Relaxed crystal structures

Bi24V2O41 (P222), relaxed in HSE06:
{"group": "P222", "cell": {"a": 10.309, "b": 10.289, "c": 10.367}, "sites": [["Bi", "4u", 0.0305, 0.3184, 0.823], ["Bi", "4u", 0.1769, 0.0298, 0.6772], ["Bi", "4u", 0.1788, 0.3231, 0.4696], ["Bi", "4u", 0.3217, 0.4806, 0.169], ["Bi", "4u", 0.3377, 0.1666, 0.9801], ["Bi", "4u", 0.4716, 0.1794, 0.3212], ["V", "1a", 0, 0, 0], ["V", "1h", 0.5, 0.5, 0.5], ["O", "1b", 0.5, 0, 0], ["O", "4u", 0.008, 0.2615, 0.3655], ["O", "4u", 0.0943, 0.095, 0.0971], ["O", "4u", 0.1339, 0.4915, 0.7653], ["O", "4u", 0.2026, 0.1996, 0.7963], ["O", "4u", 0.2395, 0.1352, 0.5076], ["O", "4u", 0.2706, 0.3692, 0.0033], ["O", "4u", 0.2994, 0.3002, 0.2991], ["O", "4u", 0.3651, 0.0081, 0.2656], ["O", "4u", 0.4044, 0.4028, 0.5935], ["O", "4u", 0.4975, 0.2436, 0.8673]]}

AgIBr4 (C2/c), relaxed in HSE06:
{"group": "C2/c", "cell": {"a": 7.801, "b": 15.875, "c": 7.82, "beta": 89.58}, "sites": [["Ag", "4e", 0, 0.2504, 0.25], ["I", "4e", 0, 0.8652, 0.25], ["Br", "8f", 0.1621, 0.1329, 0.051], ["Br", "8f", 0.1971, 0.3668, 0.4138]]}

Ti3B3N (Cmcm), relaxed in HSE06:
{"group": "Cmcm", "cell": {"a": 3.165, "b": 27.359, "c": 3}, "sites": [["Ti", "4c", 0, 0.0479, 0.25], ["Ti", "4c", 0, 0.7142, 0.25], ["Ti", "4c", 0, 0.8595, 0.25], ["B", "4c", 0, 0.4201, 0.25], ["B", "4c", 0, 0.4839, 0.25], ["B", "4c", 0, 0.6137, 0.25], ["N", "4c", 0, 0.7877, 0.25]]}

GeSiS3 (P21/c), relaxed in HSE06:
{"group": "P2_1/c", "cell": {"a": 7.734, "b": 10.677, "c": 6.591, "beta": 105.47}, "sites": [["Ge", "4e", 0.1155, 0.0394, 0.271], ["Si", "4e", 0.2753, 0.7266, 0.47], ["S", "4e", 0.043, 0.6623, 0.8917], ["S", "4e", 0.1933, 0.5343, 0.4342], ["S", "4e", 0.456, 0.7418, 0.7788]]}

NaTe (Pbcn), relaxed in HSE06:
{"group": "Pbcn", "cell": {"a": 15.927, "b": 9.972, "c": 9.175}, "sites": [["Na", "8d", 0.0304, 0.3195, 0.0598], ["Na", "8d", 0.1128, 0.1711, 0.7418], ["Na", "8d", 0.1902, 0.4855, 0.2806], ["Te", "4a", 0, 0, 0], ["Te", "4c", 0, 0.5717, 0.25], ["Te", "8d", 0.1328, 0.1403, 0.3135], ["Te", "8d", 0.2483, 0.2548, 0.0101]]}

NaTe (P63/mmc), relaxed in HSE06:
{"group": "P6_3/mmc", "cell": {"a": 5.034, "c": 11.762}, "sites": [["Na", "2a", 0, 0, 0], ["Na", "2c", "1/3", "2/3", 0.25], ["Te", "4f", "1/3", "2/3", 0.6307]]}

K2Te2 (P63/mmc), relaxed in HSE06:
{"group": "P6_3/mmc", "cell": {"a": 5.625, "c": 12.477}, "sites": [["K", "2a", 0, 0, 0], ["K", "2c", "1/3", "2/3", 0.25], ["Te", "4f", "1/3", "2/3", 0.6381]]}
